Relaxed structures: C2/m TiO(201) on Fm-3m TiN(100)

2 cells of TiO(201) on 8 of TiN(100), with [010] along [001]; the film is strained by +2.5% and +0.0% in the plane and −0.8% along its normal. The learned potential PET-MAD placed the film on the substrate, for up to three pairs of terminations. DFT then relaxed up to 6 Å on each side of the interface, with the rest of the substrate held and the rest of the film rigid, and the same atoms of each slab alone.

The interface (48 N, 40 O and 88 Ti atoms), relaxed in r2SCAN+rVV10:
176
Lattice="2.9929 2.9929 0 -11.9716 11.9716 0 0 0 38.4" pbc="T T F"
N 0.001 0 7.39
N -2.991 2.992 7.39
N 0.001 2.993 7.39
N -5.984 5.985 7.39
N -2.991 5.985 7.39
N -8.977 8.978 7.39
N -5.984 8.978 7.39
N -8.977 11.971 7.39
Ti -1.496 4.487 7.572
Ti 1.497 4.487 7.572
Ti -4.489 7.48 7.572
Ti -1.496 7.48 7.572
Ti -7.482 10.473 7.572
Ti -4.489 10.473 7.572
Ti -10.475 13.466 7.572
Ti -7.482 13.466 7.572
N 1.496 1.495 9.553
Ti -0.002 2.991 9.573
Ti 2.991 2.991 9.573
N -1.497 4.488 9.553
N 1.496 4.488 9.553
Ti -2.995 5.984 9.573
Ti -0.002 5.984 9.573
N -4.49 7.481 9.553
N -1.497 7.481 9.553
Ti -5.988 8.977 9.573
Ti -2.995 8.977 9.573
N -7.482 10.473 9.553
N -4.49 10.473 9.553
Ti -8.981 11.97 9.573
Ti -5.988 11.97 9.573
N -7.482 13.466 9.553
Ti 1.494 1.496 11.653
N 0 2.992 11.683
N 2.992 2.992 11.683
Ti -1.499 4.489 11.653
Ti 1.494 4.489 11.653
N -2.993 5.984 11.683
N 0 5.985 11.683
Ti -4.492 7.482 11.653
Ti -1.499 7.482 11.653
N -5.986 8.977 11.683
N -2.993 8.977 11.683
Ti -7.485 10.475 11.653
Ti -4.492 10.475 11.653
N -8.979 11.97 11.683
N -5.986 11.97 11.683
Ti -7.485 13.468 11.653
Ti 0.01 0.009 13.795
N -1.482 1.501 13.769
N 1.504 1.508 13.781
Ti -2.989 2.997 13.8
Ti 0.017 2.994 13.802
N -1.493 4.492 13.754
Ti -3.004 5.991 13.8
N -4.503 7.472 13.781
N -1.504 7.48 13.751
Ti -5.989 8.96 13.802
Ti -3.004 8.967 13.794
N -10.475 10.48 13.75
N -7.487 10.47 13.754
N -4.496 10.459 13.769
Ti -8.986 11.981 13.8
Ti -5.992 11.966 13.8
N -2.987 3.009 15.849
Ti -1.524 7.482 15.845
Ti -10.478 10.5 15.845
N -6.004 11.963 15.849
N 0.03 0.029 15.924
Ti -1.456 1.521 15.917
Ti 1.52 1.538 15.924
N 0.036 3.019 15.895
Ti -1.475 4.496 15.885
N -3.005 5.976 15.888
Ti -4.533 7.456 15.924
N -6.014 8.941 15.895
N -3.025 8.947 15.924
Ti -4.517 10.432 15.917
Ti -7.49 10.452 15.885
N -8.972 11.982 15.888
Ti 0.09 3.041 17.935
Ti -3.019 3.064 17.878
Ti -3.028 5.979 17.89
Ti -6.036 8.887 17.935
Ti -8.974 12.005 17.89
Ti -6.059 11.996 17.878
N -1.436 1.575 18.028
N -1.467 4.518 17.98
N -1.522 7.467 18.029
Ti -3.031 8.873 18.024
N -7.512 10.444 17.98
N -4.57 10.412 18.028
N -10.461 10.499 18.029
Ti -11.867 12.008 18.024
N -4.557 7.396 18.093
N -10.391 13.534 18.093
O -2.932 3.076 19.897
O -6.069 11.909 19.897
Ti -1.619 4.556 19.984
Ti -7.55 10.596 19.984
Ti -1.289 1.729 20.064
Ti -4.723 10.265 20.064
Ti 1.777 1.832 20.201
Ti -4.827 7.201 20.202
O -3.244 8.576 20.344
O -11.57 12.221 20.343
Ti -1.795 7.026 20.715
Ti -10.02 10.773 20.716
O -3.497 5.642 20.854
O -8.636 12.475 20.855
O -1.143 5.151 21.73
O -8.143 10.121 21.73
Ti 0.266 3.607 22.007
Ti -6.6 8.711 22.007
O -1.253 2.148 22.071
O -5.142 10.231 22.071
O 1.763 2.251 22.382
O -5.247 7.213 22.382
Ti 0.267 0.781 22.5
Ti -3.777 8.71 22.501
Ti -4.025 5.705 22.942
Ti -8.698 13.004 22.943
Ti -1.302 5.88 23.415
Ti -8.869 10.282 23.416
O -2.734 4.234 23.658
O -7.228 11.713 23.656
O 0.042 4.298 24.029
O -7.291 8.934 24.03
Ti -1.375 2.709 24.075
Ti -5.706 10.351 24.074
O 0.04 1.322 24.473
O -4.321 8.933 24.474
Ti -2.993 7.472 24.944
Ti -10.475 11.961 24.944
O -4.469 5.963 25.068
O -8.958 13.445 25.068
O -1.574 6.068 25.46
O -9.057 10.558 25.46
Ti -3.022 4.557 25.664
Ti -7.511 12.039 25.664
Ti -0.185 4.654 26.013
Ti -7.667 9.143 26.013
Ti -0.326 1.807 26.44
Ti -4.816 9.289 26.44
O 1.222 3.251 26.553
O -6.26 7.74 26.553
O -3.389 7.867 26.993
O -10.871 12.357 26.993
Ti -4.859 6.346 27.069
Ti -9.348 13.828 27.069
O -3.458 4.954 27.561
O -7.947 12.436 27.561
Ti -2.037 3.534 28.009
O -0.517 5.007 28.023
O -8 9.496 28.023
Ti -6.526 11.017 28.009
O -0.615 2.104 28.486
O -5.104 9.586 28.486
Ti 0.935 3.546 28.631
Ti -6.547 8.036 28.631
Ti -3.723 8.201 29.225
Ti -11.205 12.69 29.225
Ti -3.86 5.345 29.413
Ti -8.349 12.828 29.413
O -2.305 6.788 29.677
O -9.787 11.278 29.677
Ti -0.916 5.396 29.877
Ti -8.399 9.886 29.877
O -2.484 3.976 30
O -6.974 11.458 30
O 0.383 4.103 30.52
O -7.099 8.592 30.52
Ti 1.629 2.826 30.983
Ti -5.853 7.315 30.983
O 0.374 1.133 31.067
O -4.115 8.615 31.067

The strained slab of C2/m TiO(201) alone (40 O and 40 Ti atoms), relaxed in r2SCAN+rVV10:
80
Lattice="2.9929 2.9929 0 -11.9716 11.9716 0 0 0 25.6" pbc="T T F"
O -1.785 3.279 6.909
O -6.274 10.761 6.909
Ti -0.321 4.817 7.321
Ti -7.804 9.306 7.321
Ti -0.645 2.145 7.867
Ti -5.134 9.627 7.867
O -3.711 8.204 8.039
O -11.193 12.693 8.039
Ti 2.151 2.342 8.2
Ti -5.331 6.831 8.2
O -3.909 5.409 8.563
O -8.399 12.891 8.563
Ti -2.362 6.854 8.704
Ti -9.844 11.344 8.703
O -0.918 5.412 9.063
O -8.4 9.901 9.063
Ti 0.504 3.988 9.619
Ti -6.978 8.477 9.619
O -0.946 2.446 9.796
O -5.436 9.929 9.796
Ti 0.516 0.982 10.234
O 1.911 2.579 10.222
O -5.571 7.069 10.222
Ti -3.974 8.465 10.233
Ti -4.14 5.641 10.634
Ti -8.629 13.123 10.634
Ti -1.346 5.841 10.989
Ti -8.828 10.33 10.989
O -2.746 4.247 11.238
O -7.235 11.729 11.238
O 0.082 4.41 11.652
O -7.4 8.899 11.652
Ti -1.332 2.83 11.805
Ti -5.821 10.312 11.805
O 0.079 1.416 12.172
O -4.41 8.899 12.172
Ti -3.004 7.488 12.588
Ti -10.486 11.977 12.588
O -4.48 5.979 12.712
O -8.97 13.461 12.712
O -1.586 6.085 13.104
O -9.068 10.574 13.104
Ti -3.033 4.573 13.309
Ti -7.522 12.055 13.309
Ti -0.196 4.67 13.657
Ti -7.678 9.16 13.657
Ti -0.338 1.823 14.084
Ti -4.827 9.306 14.084
O 1.211 3.267 14.197
O -6.271 7.757 14.197
O -3.4 7.883 14.637
O -10.882 12.373 14.637
Ti -4.87 6.362 14.713
Ti -9.359 13.845 14.713
O -3.469 4.97 15.206
O -7.958 12.453 15.206
Ti -2.048 3.551 15.653
O -0.529 5.023 15.667
O -8.011 9.513 15.667
Ti -6.537 11.033 15.653
O -0.626 2.12 16.13
O -5.116 9.602 16.13
Ti 0.924 3.562 16.275
Ti -6.558 8.052 16.275
Ti -3.734 8.217 16.869
Ti -11.216 12.707 16.869
Ti -3.871 5.362 17.057
Ti -8.36 12.844 17.057
O -2.316 6.804 17.322
O -9.798 11.294 17.322
Ti -0.927 5.412 17.521
Ti -8.41 9.902 17.521
O -2.495 3.992 17.645
O -6.985 11.475 17.645
O 0.372 4.119 18.164
O -7.11 8.608 18.164
Ti 1.618 2.842 18.627
Ti -5.864 7.332 18.627
O 0.363 1.149 18.711
O -4.126 8.632 18.711

The interface (48 N, 40 O and 88 Ti atoms), relaxed in r2SCAN+rVV10:
176
Lattice="2.9929 2.9929 0 -11.9716 11.9716 0 0 0 38.4" pbc="T T F"
N 0.001 0 7.409
N -2.991 2.992 7.409
N 0.001 2.993 7.409
N -5.984 5.985 7.409
N -2.991 5.985 7.409
N -8.977 8.978 7.409
N -5.984 8.978 7.409
N -8.977 11.971 7.409
Ti -1.496 4.487 7.591
Ti 1.497 4.487 7.591
Ti -4.489 7.48 7.591
Ti -1.496 7.48 7.591
Ti -7.482 10.473 7.591
Ti -4.489 10.473 7.591
Ti -10.475 13.466 7.591
Ti -7.482 13.466 7.591
N 1.496 1.495 9.572
Ti -0.002 2.991 9.592
Ti 2.991 2.991 9.592
N -1.497 4.488 9.572
N 1.496 4.488 9.572
Ti -2.995 5.984 9.592
Ti -0.002 5.984 9.592
N -4.49 7.481 9.572
N -1.497 7.481 9.572
Ti -5.988 8.977 9.592
Ti -2.995 8.977 9.592
N -7.482 10.473 9.572
N -4.49 10.473 9.572
Ti -8.981 11.97 9.592
Ti -5.988 11.97 9.592
N -7.482 13.466 9.572
Ti 1.494 1.496 11.672
N 0 2.992 11.702
N 2.992 2.992 11.702
Ti -1.499 4.489 11.672
Ti 1.494 4.489 11.672
N -2.993 5.984 11.702
N 0 5.985 11.702
Ti -4.492 7.482 11.672
Ti -1.499 7.482 11.672
N -5.986 8.977 11.702
N -2.993 8.977 11.702
Ti -7.485 10.475 11.672
Ti -4.492 10.475 11.672
N -8.979 11.97 11.702
N -5.986 11.97 11.702
Ti -7.485 13.468 11.672
Ti 0.024 0.023 13.813
N -1.477 1.516 13.78
Ti -2.99 2.995 13.813
Ti 0.023 3.008 13.814
N -1.497 4.495 13.777
Ti -3.016 5.971 13.821
N -4.512 7.452 13.795
N -1.511 7.464 13.802
Ti -6.003 8.954 13.814
Ti -3.018 8.953 13.813
N -10.459 10.488 13.802
N -7.49 10.473 13.777
N -4.511 10.454 13.78
Ti -8.966 11.993 13.822
Ti -5.99 11.967 13.813
N -10.448 13.489 13.794
Ti -1.446 1.554 15.905
N -2.99 3.001 15.924
N 0.05 3.046 15.879
Ti -1.499 4.499 15.879
N -3.037 5.941 15.938
Ti -4.553 7.406 15.944
N -6.04 8.928 15.879
N -3.057 8.908 15.891
Ti -4.548 10.424 15.905
Ti -10.428 10.527 15.95
Ti -7.493 10.476 15.879
N -11.902 12.034 15.891
N -8.934 12.015 15.938
N -5.995 11.967 15.924
Ti -10.4 13.53 15.944
Ti -1.549 7.434 15.95
Ti 0.044 3.171 17.91
Ti -3.074 8.785 17.948
Ti -6.165 8.934 17.91
Ti -11.779 12.052 17.948
N -1.375 1.603 17.971
Ti -3.007 3.038 18.003
N -1.477 4.502 18.045
Ti -3.041 5.829 18.019
N -4.597 10.354 17.971
N -7.495 10.455 18.045
Ti -8.823 12.019 18.019
Ti -6.032 11.986 18.002
N -4.628 7.326 18.059
N -1.6 7.358 18.142
N -10.352 10.579 18.142
N -10.319 13.606 18.059
Ti -1.141 1.704 19.945
O 0.326 3.22 19.94
O -6.212 8.653 19.939
Ti -4.696 10.12 19.945
O -3.262 8.705 20.091
O -11.697 12.241 20.091
Ti 1.779 1.782 20.153
Ti -4.774 7.2 20.153
Ti -1.974 7.158 20.345
Ti -10.149 10.955 20.346
Ti -2.494 4.093 20.954
Ti -7.085 11.475 20.956
O -1.054 5.527 21.24
O -8.518 10.035 21.24
O -1.331 2.456 21.77
O -5.447 10.311 21.77
Ti 0.206 3.936 21.856
Ti -6.927 8.774 21.855
O 1.64 2.484 22.139
O -5.475 7.34 22.139
Ti -4.183 5.856 22.616
O -2.635 7.319 22.625
O -10.31 11.615 22.626
Ti -8.848 13.163 22.615
O -2.846 4.365 23.092
O -7.354 11.828 23.093
Ti -1.324 5.849 23.269
Ti -8.838 10.306 23.269
Ti -1.503 2.924 23.697
Ti -5.914 10.485 23.697
Ti 1.375 3.014 24.055
Ti -6.006 7.605 24.056
O -0.085 1.478 24.236
O -4.471 9.063 24.236
O -4.596 6.158 24.649
O -9.154 13.572 24.649
Ti -3.059 7.61 24.689
Ti -10.606 12.035 24.691
O -1.694 6.185 25.183
O -9.176 10.675 25.183
Ti -0.277 4.775 25.599
Ti -7.759 9.264 25.599
O -1.754 3.266 25.723
O -6.243 10.748 25.723
O 1.123 3.362 26.14
O -6.359 7.851 26.14
Ti -0.321 1.816 26.278
Ti -4.81 9.299 26.278
Ti -4.967 6.444 26.672
Ti -9.456 13.926 26.672
Ti -2.116 6.597 27.11
Ti -9.599 11.087 27.11
O -3.576 5.064 27.255
O -8.065 12.546 27.255
O -0.666 5.154 27.589
O -8.148 9.643 27.589
Ti -2.152 3.648 27.721
Ti -6.641 11.13 27.721
O -0.745 2.236 28.191
O -5.235 9.718 28.191
Ti 0.659 0.83 28.7
O 2.182 2.299 28.698
O -5.3 6.788 28.698
Ti -3.83 8.312 28.7
O -2.397 6.882 29.21
O -9.88 11.372 29.21
Ti -3.815 5.309 29.424
Ti -8.305 12.791 29.424
Ti -0.979 5.454 29.536
Ti -8.461 9.943 29.536
Ti -1.24 2.724 30.005
Ti -5.729 10.207 30.005
O 0.298 4.186 30.395
O -7.184 8.675 30.395
O 0.144 1.347 30.649
Ti 1.78 2.698 30.553
Ti -5.702 7.187 30.553
O -4.346 8.829 30.649
O -4.477 5.966 31.064
O -8.966 13.448 31.064

The strained slab of C2/m TiO(201) alone (40 O and 40 Ti atoms), relaxed in r2SCAN+rVV10:
80
Lattice="2.9929 2.9929 0 -11.9716 11.9716 0 0 0 25.6" pbc="T T F"
O 0.889 3.601 7.125
O -6.593 8.091 7.125
Ti -0.614 2.096 7.323
Ti -5.103 9.579 7.323
O -3.687 8.182 7.399
O -11.169 12.671 7.399
Ti -5.202 6.707 7.777
Ti -9.692 14.189 7.777
Ti -2.445 6.941 8.295
Ti -9.927 11.43 8.295
O -1.035 5.528 8.493
O -8.517 10.017 8.493
Ti -2.618 4.118 8.555
Ti -7.107 11.6 8.555
O -1.09 2.587 9.107
Ti 0.373 4.119 9.061
Ti -7.109 8.608 9.061
O -5.579 10.07 9.107
O 1.814 2.679 9.602
O -5.669 7.168 9.602
Ti -4.239 5.739 10.107
Ti -8.728 13.221 10.107
O -2.735 7.228 10.236
O -10.217 11.717 10.236
O -2.84 4.342 10.641
O -7.329 11.824 10.641
Ti -1.285 5.78 10.696
Ti -8.767 10.269 10.696
Ti -1.441 2.941 11.091
Ti -5.93 10.423 11.091
Ti 1.38 3.111 11.489
Ti -6.102 7.6 11.489
O -0.035 1.531 11.688
O -4.524 9.014 11.688
O -4.675 6.17 12.124
O -9.164 13.652 12.124
Ti -3.111 7.599 12.253
Ti -10.594 12.088 12.253
O -1.7 6.192 12.64
O -9.182 10.682 12.64
Ti -0.283 4.783 13.056
Ti -7.765 9.272 13.056
O -1.76 3.273 13.18
O -6.249 10.756 13.18
O 1.117 3.37 13.597
O -6.365 7.859 13.597
Ti -0.327 1.824 13.735
Ti -4.816 9.306 13.735
Ti -4.973 6.451 14.129
Ti -9.462 13.934 14.129
Ti -2.122 6.605 14.567
Ti -9.605 11.094 14.567
O -3.582 5.071 14.712
O -8.071 12.553 14.712
O -0.672 5.161 15.046
O -8.154 9.651 15.046
Ti -2.158 3.655 15.178
Ti -6.647 11.137 15.178
O -0.751 2.243 15.648
O -5.241 9.725 15.648
Ti 0.653 0.838 16.157
O 2.176 2.306 16.155
O -5.306 6.796 16.155
Ti -3.836 8.32 16.157
O -2.403 6.89 16.667
O -9.886 11.379 16.667
Ti -3.821 5.316 16.881
Ti -8.311 12.798 16.881
Ti -0.985 5.461 16.993
Ti -8.467 9.951 16.993
Ti -1.246 2.732 17.462
Ti -5.735 10.214 17.462
O 0.292 4.193 17.852
O -7.19 8.683 17.852
Ti 1.774 2.705 18.01
Ti -5.708 7.194 18.01
O 0.138 1.354 18.106
O -4.352 8.836 18.106
O -4.483 5.973 18.521
O -8.972 13.455 18.521

The interface (48 N, 40 O and 88 Ti atoms), relaxed in r2SCAN+rVV10:
176
Lattice="2.9929 2.9929 0 -11.9716 11.9716 0 0 0 38.4" pbc="T T F"
N 0.001 0 7.232
N -2.991 2.992 7.232
N 0.001 2.993 7.232
N -5.984 5.985 7.232
N -2.991 5.985 7.232
N -8.977 8.978 7.232
N -5.984 8.978 7.232
N -8.977 11.971 7.232
Ti -1.496 4.487 7.414
Ti 1.497 4.487 7.414
Ti -4.489 7.48 7.414
Ti -1.496 7.48 7.414
Ti -7.482 10.473 7.414
Ti -4.489 10.473 7.414
Ti -10.475 13.466 7.414
Ti -7.482 13.466 7.414
N 1.496 1.495 9.395
Ti -0.002 2.991 9.415
Ti 2.991 2.991 9.415
N -1.497 4.488 9.395
N 1.496 4.488 9.395
Ti -2.995 5.984 9.415
Ti -0.002 5.984 9.415
N -4.49 7.481 9.395
N -1.497 7.481 9.395
Ti -5.988 8.977 9.415
Ti -2.995 8.977 9.415
N -7.482 10.473 9.395
N -4.49 10.473 9.395
Ti -8.981 11.97 9.415
Ti -5.988 11.97 9.415
N -7.482 13.466 9.395
Ti 1.494 1.496 11.495
N 0 2.992 11.525
N 2.992 2.992 11.525
Ti -1.499 4.489 11.495
Ti 1.494 4.489 11.495
N -2.993 5.984 11.525
N 0 5.985 11.525
Ti -4.492 7.482 11.495
Ti -1.499 7.482 11.495
N -5.986 8.977 11.525
N -2.993 8.977 11.525
Ti -7.485 10.475 11.495
Ti -4.492 10.475 11.495
N -8.979 11.97 11.525
N -5.986 11.97 11.525
Ti -7.485 13.468 11.495
N -4.466 4.513 13.594
N -1.486 4.51 13.624
N 1.49 4.487 13.602
Ti -5.962 6.005 13.629
Ti -2.963 6.003 13.638
N -7.482 7.487 13.602
N -4.467 7.502 13.603
N -7.505 10.462 13.624
Ti -8.999 11.939 13.638
N -10.497 13.443 13.603
N -7.509 13.443 13.594
Ti -9 14.939 13.628
Ti -2.981 3.012 13.653
Ti -0.009 2.994 13.653
Ti -5.989 8.985 13.653
Ti -6.007 11.958 13.653
Ti -1.487 1.49 15.716
Ti -4.429 4.557 15.693
N -5.93 6.037 15.715
Ti -4.431 7.538 15.732
Ti -4.485 10.463 15.716
Ti -10.533 13.407 15.732
Ti -7.553 13.405 15.693
N -9.032 14.907 15.715
N -2.951 3.037 15.773
N -0.007 2.987 15.752
Ti -1.449 4.544 15.752
N -2.92 6.046 15.761
N -5.983 8.983 15.752
Ti -7.539 10.426 15.752
N -9.042 11.896 15.761
N -6.033 11.927 15.773
N 1.37 1.369 17.779
Ti -0.046 3.047 17.765
Ti -2.908 3.102 17.805
N 1.47 4.484 17.829
N -4.349 4.606 17.789
Ti -5.816 6.101 17.783
N -7.479 7.506 17.829
N -4.365 7.607 17.779
Ti -6.043 9.023 17.765
Ti -6.097 11.884 17.804
N -7.602 13.326 17.789
Ti -9.096 14.792 17.783
Ti -2.832 6.064 17.892
Ti -9.059 11.808 17.892
N -1.375 4.582 18.032
N -7.577 10.351 18.031
Ti -4.053 7.824 19.733
Ti -10.82 13.029 19.734
O 2.642 2.66 19.753
O -5.656 6.335 19.753
O -2.689 6.439 19.991
O -9.434 11.666 19.991
O -2.635 3.625 20.395
Ti -1.166 5.145 20.373
Ti -8.14 10.143 20.375
O -6.62 11.611 20.395
Ti -1.053 2.529 21.045
O 0.449 4.02 20.991
O -7.014 8.528 20.991
Ti -5.524 10.029 21.044
Ti 1.96 2.803 21.546
Ti -5.798 7.017 21.546
Ti -2.866 7.051 21.907
Ti -10.045 11.842 21.907
O -4.338 5.54 22.104
O -8.534 13.315 22.105
Ti -2.857 4.126 22.434
O -1.386 5.66 22.409
O -8.656 10.362 22.41
Ti -7.121 11.833 22.433
O -1.358 2.855 22.97
O -5.851 10.334 22.97
Ti 0.102 1.492 23.453
Ti -4.488 8.874 23.453
O 1.628 2.946 23.577
O -5.942 7.348 23.578
O -3.088 7.428 23.946
O -10.421 12.067 23.946
Ti -4.524 5.877 24.149
Ti -8.87 13.502 24.149
Ti -1.645 6.045 24.46
Ti -9.039 10.623 24.46
Ti -1.769 3.23 24.865
Ti -6.229 10.741 24.865
O -0.21 4.688 25.079
O -7.692 9.177 25.079
O -0.313 1.802 25.467
O -4.802 9.284 25.467
Ti 1.205 3.281 25.595
Ti -6.277 7.771 25.595
O -4.872 6.375 26.017
O -9.362 13.857 26.017
Ti -3.455 4.959 26.416
Ti -7.944 12.442 26.416
O -1.906 6.403 26.513
O -9.388 10.892 26.513
O -2.05 3.546 26.958
O -6.54 11.029 26.958
Ti -0.484 4.976 27.137
Ti -7.966 9.465 27.137
Ti -0.672 2.16 27.533
Ti -5.161 9.642 27.533
O -3.733 8.222 27.934
O -11.215 12.711 27.934
Ti 2.193 2.294 27.975
Ti -5.289 6.784 27.975
O -3.824 5.319 28.388
O -8.314 12.802 28.388
Ti -2.317 6.804 28.518
Ti -9.799 11.293 28.518
O -0.909 5.393 29.097
O -8.392 9.882 29.097
Ti 0.528 3.961 29.451
Ti -6.954 8.451 29.451
O -0.927 2.421 29.583
O -5.416 9.904 29.583
Ti 0.502 0.99 29.931
Ti -3.987 8.473 29.931
O 1.884 2.606 30.173
O -5.599 7.095 30.173
Ti -4.181 5.667 30.299
Ti -8.67 13.15 30.299
Ti -1.503 5.984 30.858
Ti -8.985 10.474 30.858
O -3.048 4.535 31.289
O -7.537 12.017 31.289

The strained slab of C2/m TiO(201) alone (40 O and 40 Ti atoms), relaxed in r2SCAN+rVV10:
80
Lattice="2.9929 2.9929 0 -11.9716 11.9716 0 0 0 25.6" pbc="T T F"
O -5.103 6.7 6.868
O -9.591 14.183 6.868
Ti -3.509 7.93 6.976
Ti -10.992 12.419 6.976
O -2.175 6.687 7.412
O -9.657 11.176 7.412
O -2.31 3.815 7.975
O -6.799 11.297 7.974
Ti -0.891 5.388 8.081
Ti -8.373 9.877 8.081
O 0.504 3.989 8.292
O -6.978 8.478 8.292
Ti -0.942 2.438 8.551
Ti -5.431 9.921 8.551
Ti 1.909 2.58 8.739
Ti -5.573 7.069 8.738
Ti -2.733 7.225 9.264
Ti -10.215 11.714 9.264
O -4.179 5.675 9.5
O -8.669 13.157 9.5
O -1.276 5.766 9.932
O -8.758 10.255 9.932
Ti -2.749 4.246 9.95
Ti -7.238 11.728 9.95
O -1.339 2.836 10.413
O -5.829 10.318 10.413
Ti 0.069 1.424 10.862
O 1.598 2.888 10.944
O -5.885 7.377 10.944
Ti -4.42 8.906 10.862
O -3.022 7.511 11.354
O -10.505 12.001 11.354
Ti -4.468 5.965 11.556
Ti -8.957 13.447 11.556
Ti -1.614 6.104 11.909
Ti -9.097 10.594 11.909
Ti -1.753 3.245 12.316
Ti -6.242 10.727 12.316
O -0.212 4.69 12.495
O -7.694 9.179 12.495
O -0.315 1.804 12.883
O -4.804 9.286 12.883
Ti 1.203 3.284 13.011
Ti -6.279 7.773 13.011
O -4.875 6.378 13.432
O -9.364 13.86 13.432
Ti -3.457 4.962 13.832
Ti -7.946 12.444 13.832
O -1.908 6.405 13.928
O -9.39 10.895 13.928
O -2.052 3.549 14.373
O -6.542 11.031 14.373
Ti -0.486 4.978 14.553
Ti -7.968 9.467 14.553
Ti -0.674 2.162 14.948
Ti -5.163 9.645 14.948
O -3.735 8.224 15.349
O -11.217 12.713 15.349
Ti 2.191 2.297 15.39
Ti -5.291 6.786 15.39
O -3.826 5.322 15.803
O -8.316 12.804 15.803
Ti -2.319 6.806 15.933
Ti -9.801 11.295 15.933
O -0.911 5.395 16.512
O -8.394 9.884 16.512
Ti 0.526 3.964 16.866
Ti -6.956 8.453 16.866
O -0.929 2.424 16.998
O -5.418 9.906 16.998
Ti 0.5 0.993 17.346
Ti -3.989 8.475 17.346
O 1.882 2.609 17.588
O -5.601 7.098 17.588
Ti -4.183 5.67 17.715
Ti -8.672 13.152 17.715
Ti -1.505 5.987 18.273
Ti -8.987 10.476 18.273
O -3.05 4.537 18.704
O -7.539 12.019 18.704
